Relaxed structures: P-3m1 MgI2(01-11) on R-3m NaErS2(10-14)

4 cells of MgI2(01-11) on 4 of NaErS2(10-14), with [1-213] along [1-210]; the film is strained by −0.5% and −2.9% in the plane and +1.2% along its normal. The learned potential PET-MAD placed the film on the substrate, for up to three pairs of terminations. DFT then relaxed up to 6 Å on each side of the interface, with the rest of the substrate held and the rest of the film rigid, and the same atoms of each slab alone.

The interface (28 Er, 48 I, 24 Mg, 28 Na and 56 S atoms), relaxed in r2SCAN+rVV10:
184
Lattice="-7.828 0 0 -3.914 -15.9087 0 0 0 50.4" pbc="T T F"
S -9.782 -9.508 6.732
S -5.868 -9.508 6.732
S -5.868 -1.554 6.732
S -1.954 -1.554 6.732
S -9.784 -13.757 6.939
S -5.87 -13.757 6.939
Na -7.825 -11.58 6.859
Na -3.911 -11.58 6.859
S -5.87 -5.802 6.939
S -1.956 -5.802 6.939
Na -7.825 -3.626 6.859
Na -3.911 -3.626 6.859
Er -7.827 -15.686 7.026
Er -3.913 -15.686 7.026
Er -7.827 -7.732 7.026
Er -3.913 -7.732 7.026
S -7.828 -15.528 9.672
S -3.914 -15.528 9.672
Er -9.785 -13.601 9.672
Er -5.871 -13.601 9.672
Na -9.786 -9.667 9.665
Na -5.872 -9.667 9.665
S -7.828 -7.574 9.672
S -3.914 -7.574 9.672
Er -5.871 -5.647 9.672
Er -1.957 -5.647 9.672
Na -5.872 -1.713 9.665
Na -1.958 -1.713 9.665
S -7.829 -11.727 9.765
S -3.915 -11.727 9.765
S -7.829 -3.773 9.765
S -3.915 -3.773 9.765
S -9.785 -13.555 12.44
S -5.871 -13.555 12.44
S -5.871 -5.6 12.44
S -1.957 -5.6 12.44
Na -7.828 -15.658 12.519
Na -3.914 -15.658 12.519
Er -7.828 -11.681 12.519
Er -3.914 -11.681 12.519
Na -7.828 -7.704 12.519
Na -3.914 -7.704 12.519
Er -7.828 -3.726 12.519
Er -3.914 -3.726 12.519
S -9.785 -9.807 12.598
S -5.871 -9.807 12.598
S -5.871 -1.853 12.598
S -1.957 -1.853 12.598
S -7.828 -11.629 15.229
S -3.914 -11.629 15.229
S -7.828 -3.675 15.229
S -3.914 -3.675 15.229
Na -9.785 -13.732 15.308
Na -5.871 -13.732 15.308
Er -9.785 -9.755 15.308
Er -5.871 -9.755 15.308
Na -5.871 -5.778 15.308
Na -1.957 -5.778 15.308
Er -5.871 -1.8 15.308
Er -1.957 -1.8 15.308
S -7.828 -15.835 15.388
S -3.914 -15.835 15.388
S -7.828 -7.881 15.388
S -3.914 -7.881 15.388
S -9.785 -9.703 18.019
S -5.871 -9.703 18.019
S -5.871 -1.749 18.019
S -1.957 -1.749 18.019
Er -7.828 -15.783 18.098
Er -3.914 -15.783 18.098
Na -7.828 -11.806 18.098
Na -3.914 -11.806 18.098
Er -7.828 -7.829 18.098
Er -3.914 -7.829 18.098
Na -7.828 -3.852 18.098
Na -3.914 -3.852 18.098
S -9.785 -13.909 18.177
S -5.871 -13.909 18.177
S -5.871 -5.955 18.177
S -1.957 -5.955 18.177
S -7.808 -15.715 20.819
S -3.89 -15.722 20.814
Na -5.844 -9.866 20.844
S -7.851 -7.768 20.803
S -3.927 -7.769 20.818
Er -9.756 -13.877 20.908
Er -5.831 -13.846 20.897
S -7.824 -11.995 20.945
Na -9.765 -9.832 20.938
Er -5.894 -5.91 20.909
Er -1.995 -5.908 20.894
S -7.854 -4.018 20.922
Na -5.886 -1.91 20.919
Na -1.983 -1.928 20.885
S -3.825 -11.979 20.989
S -3.968 -4.019 20.958
S -5.768 -13.74 23.572
Er -7.662 -11.842 23.59
S -5.766 -10.066 23.572
S -5.96 -5.758 23.599
S -2.024 -5.808 23.587
Er -7.961 -3.907 23.556
Er -3.956 -3.92 23.625
Er -3.876 -11.817 23.651
Na -7.753 -7.91 23.661
S -2.046 -2.119 23.669
Na -3.839 -0.016 23.672
Na -0.127 -0.033 23.679
S -9.727 -13.758 23.759
Na -3.963 -7.904 23.907
S -5.986 -2.079 23.909
S -9.629 -10.015 23.98
Mg -9.626 -13.929 26.341
Mg -9.089 -9.856 26.445
Mg -6.089 -1.908 26.391
I -7.417 -12.162 26.644
I -6.423 -8.375 26.61
I -3.938 -0.174 26.746
I -4.362 -4.193 26.803
I -8.383 -3.775 26.755
I -4.029 -15.628 26.909
I -3.554 -11.631 26.936
I -2.457 -7.489 27.238
Mg -6.588 -5.799 27.258
I -9.299 -13.974 29.755
I -8.385 -10.069 29.766
I -6.224 -2.091 29.781
I -7.179 -6.079 29.982
Mg -11.58 -15.552 30.138
Mg -1.931 -7.647 30.079
Mg -2.89 -11.584 30.24
Mg -8.567 -3.577 30.279
I -5.333 -13.106 30.422
I -2.289 -1.164 30.375
I -4.406 -9.118 30.479
I -3.228 -5.084 30.456
I -11.274 -15.654 33.086
I -10.295 -11.677 33.086
I -9.317 -7.699 33.086
I -8.338 -3.722 33.086
Mg -4.908 -13.163 33.388
Mg -3.93 -9.186 33.388
Mg -2.951 -5.209 33.388
Mg -1.973 -1.232 33.388
I -7.349 -14.651 33.691
I -6.371 -10.674 33.691
I -5.392 -6.697 33.691
I -4.414 -2.72 33.691
I -4.537 -13.237 36.312
I -3.558 -9.26 36.312
I -2.58 -5.283 36.312
I -1.602 -1.306 36.312
Mg -6.978 -14.723 36.614
Mg -5.999 -10.746 36.614
Mg -5.021 -6.769 36.614
Mg -4.042 -2.792 36.614
I -8.44 -12.234 36.917
I -7.462 -8.257 36.917
I -6.483 -4.28 36.917
I -5.505 -0.303 36.917
I -6.61 -14.816 39.531
I -5.631 -10.838 39.531
I -4.653 -6.861 39.531
I -3.674 -2.884 39.531
Mg -8.066 -12.335 39.835
Mg -7.088 -8.358 39.835
Mg -6.109 -4.381 39.835
Mg -5.131 -0.404 39.835
I -10.554 -13.813 40.018
I -9.575 -9.836 40.018
I -8.597 -5.859 40.018
I -7.618 -1.882 40.018
I -7.748 -12.413 42.741
I -6.77 -8.436 42.741
I -5.792 -4.459 42.741
I -4.813 -0.482 42.741
Mg -10.31 -13.873 42.841
Mg -9.331 -9.896 42.841
Mg -8.353 -5.919 42.841
Mg -7.374 -1.941 42.841
I -4.617 -15.448 43.677
I -3.638 -11.471 43.677
I -2.66 -7.493 43.677
I -1.681 -3.516 43.677

The strained slab of P-3m1 MgI2(01-11) alone (48 I and 24 Mg atoms), relaxed in r2SCAN+rVV10:
72
Lattice="-7.828 0 0 -3.914 -15.9087 0 0 0 30.72" pbc="T T F"
I -7.259 -12.42 6.674
I -6.281 -8.444 6.679
I -5.299 -4.467 6.68
I -4.32 -0.492 6.679
Mg -9.393 -13.998 7.518
Mg -8.415 -10.018 7.516
Mg -7.438 -6.042 7.521
Mg -6.458 -2.067 7.52
I -4.119 -15.454 7.624
I -3.139 -11.476 7.625
I -2.167 -7.5 7.625
I -1.185 -3.523 7.627
I -9.149 -14.054 10.345
I -8.17 -10.075 10.344
I -7.19 -6.096 10.346
I -6.212 -2.121 10.347
Mg -11.637 -15.532 10.527
Mg -10.656 -11.554 10.526
Mg -9.678 -7.575 10.526
Mg -8.7 -3.598 10.527
I -5.261 -13.051 10.841
I -4.281 -9.075 10.841
I -3.304 -5.095 10.841
I -2.328 -1.12 10.842
I -11.264 -15.63 13.454
I -10.286 -11.653 13.454
I -9.307 -7.676 13.454
I -8.329 -3.699 13.454
Mg -4.899 -13.139 13.756
Mg -3.92 -9.162 13.756
Mg -2.942 -5.185 13.756
Mg -1.963 -1.208 13.756
I -7.34 -14.627 14.059
I -6.361 -10.65 14.059
I -5.383 -6.673 14.059
I -4.404 -2.696 14.059
I -4.528 -13.213 16.68
I -3.549 -9.236 16.68
I -2.571 -5.259 16.68
I -1.592 -1.282 16.68
Mg -6.968 -14.7 16.982
Mg -5.99 -10.723 16.982
Mg -5.011 -6.745 16.982
Mg -4.033 -2.768 16.982
I -8.431 -12.211 17.286
I -7.452 -8.233 17.286
I -6.474 -4.256 17.286
I -5.495 -0.279 17.286
I -6.6 -14.792 19.9
I -5.622 -10.815 19.9
I -4.643 -6.838 19.9
I -3.665 -2.861 19.9
Mg -8.057 -12.312 20.204
Mg -7.078 -8.334 20.204
Mg -6.1 -4.357 20.204
Mg -5.121 -0.38 20.204
I -10.544 -13.789 20.386
I -9.566 -9.812 20.386
I -8.587 -5.835 20.386
I -7.609 -1.858 20.386
I -7.739 -12.39 23.11
I -6.761 -8.412 23.11
I -5.782 -4.435 23.11
I -4.804 -0.458 23.11
Mg -10.3 -13.849 23.21
Mg -9.322 -9.872 23.21
Mg -8.343 -5.895 23.21
Mg -7.365 -1.918 23.21
I -4.607 -15.424 24.046
I -3.629 -11.447 24.046
I -2.65 -7.47 24.046
I -1.672 -3.493 24.046
